Relaxed structures: I41/a ZrGeO4(001) on Fm-3m BaTe(100)

1 cell of ZrGeO4(001) on 1 of BaTe(100), with [010] along [011]; the film is strained by +2.0% and +2.0% in the plane and −1.5% along its normal. The learned potential PET-MAD placed the film on the substrate, for up to three pairs of terminations. DFT then relaxed up to 6 Å on each side of the interface, with the rest of the substrate held and the rest of the film rigid, and the same atoms of each slab alone.

The interface (6 Ba, 7 Ge, 28 O, 6 Te and 7 Zr atoms), relaxed in r2SCAN+rVV10:
54
Lattice="4.9642 0 0 0 4.9642 0 0 0 50.4" pbc="T T F"
Te 0.005 0.005 6.624
Ba 2.488 2.485 6.703
Ba 0.006 0.006 10.104
Te 2.486 2.489 10.125
Te 0 0 13.627
Ba 2.482 2.482 13.627
Ba 0 0 17.137
Te 2.482 2.482 17.137
Ba 2.483 2.474 20.642
Te 0.001 4.957 20.626
Te 2.484 2.466 24.13
Ba 0.003 4.948 24.137
O 0.933 1.145 26.513
O 4.048 3.769 26.513
Zr 2.49 2.458 27.3
Ge 0.009 4.939 27.45
O 3.608 0.905 28.167
O 1.373 4.01 28.168
O 1.296 1.567 29.097
O 3.685 3.348 29.098
Ge 0.009 2.457 29.946
Zr 2.491 4.94 29.944
O 4.129 1.131 30.792
O 0.852 3.783 30.793
O 1.666 1.124 31.69
O 3.314 3.791 31.691
Ge 2.489 2.457 32.545
Zr 0.008 4.938 32.544
O 3.822 1.631 33.4
O 1.152 3.275 33.399
O 1.154 0.794 34.289
O 3.819 4.111 34.286
Zr 0.007 2.456 35.144
Ge 2.49 4.938 35.145
O 3.314 1.308 35.998
O 1.666 3.605 35.999
O 0.832 1.309 36.89
O 4.149 3.606 36.888
Zr 2.49 2.456 37.743
Ge 0.007 4.939 37.743
O 3.634 0.793 38.597
O 1.34 4.113 38.598
O 1.344 1.617 39.508
O 3.631 3.292 39.508
Ge 0.006 2.455 40.345
Zr 2.487 4.937 40.354
O 4.124 1.108 41.146
O 0.852 3.803 41.145
O 1.589 1.174 42.179
O 3.388 3.738 42.182
Zr 0.006 4.937 42.861
Ge 2.488 2.455 43.092
O 3.745 1.399 43.795
O 1.232 3.514 43.794

The strained slab of I41/a ZrGeO4(001) alone (7 Ge, 28 O and 7 Zr atoms), relaxed in r2SCAN+rVV10:
42
Lattice="4.9642 0 0 0 4.9642 0 0 0 30.72" pbc="T T F"
O 1.07 1.227 6.71
O 3.921 3.68 6.711
Ge 0.013 4.936 7.413
Zr 2.495 2.454 7.634
O 3.699 0.871 8.326
O 1.292 4.036 8.326
O 1.362 1.608 9.357
O 3.627 3.3 9.357
Ge 0.013 2.453 10.157
Zr 2.494 4.936 10.15
O 4.139 1.117 10.996
O 0.85 3.79 10.996
O 1.671 1.12 11.906
O 3.318 3.788 11.908
Ge 2.494 2.454 12.761
Zr 0.012 4.934 12.761
O 3.826 1.628 13.616
O 1.156 3.272 13.615
O 1.159 0.79 14.506
O 3.824 4.107 14.503
Zr 0.011 2.453 15.36
Ge 2.494 4.934 15.361
O 3.318 1.304 16.214
O 1.67 3.601 16.216
O 0.836 1.305 17.106
O 4.153 3.602 17.104
Zr 2.494 2.452 17.959
Ge 0.011 4.936 17.96
O 3.638 0.79 18.814
O 1.344 4.11 18.814
O 1.348 1.613 19.724
O 3.635 3.288 19.724
Ge 0.011 2.451 20.561
Zr 2.492 4.934 20.571
O 4.128 1.105 21.362
O 0.856 3.8 21.361
O 1.593 1.171 22.395
O 3.392 3.735 22.398
Zr 0.011 4.933 23.078
Ge 2.492 2.451 23.308
O 3.749 1.395 24.012
O 1.236 3.51 24.011
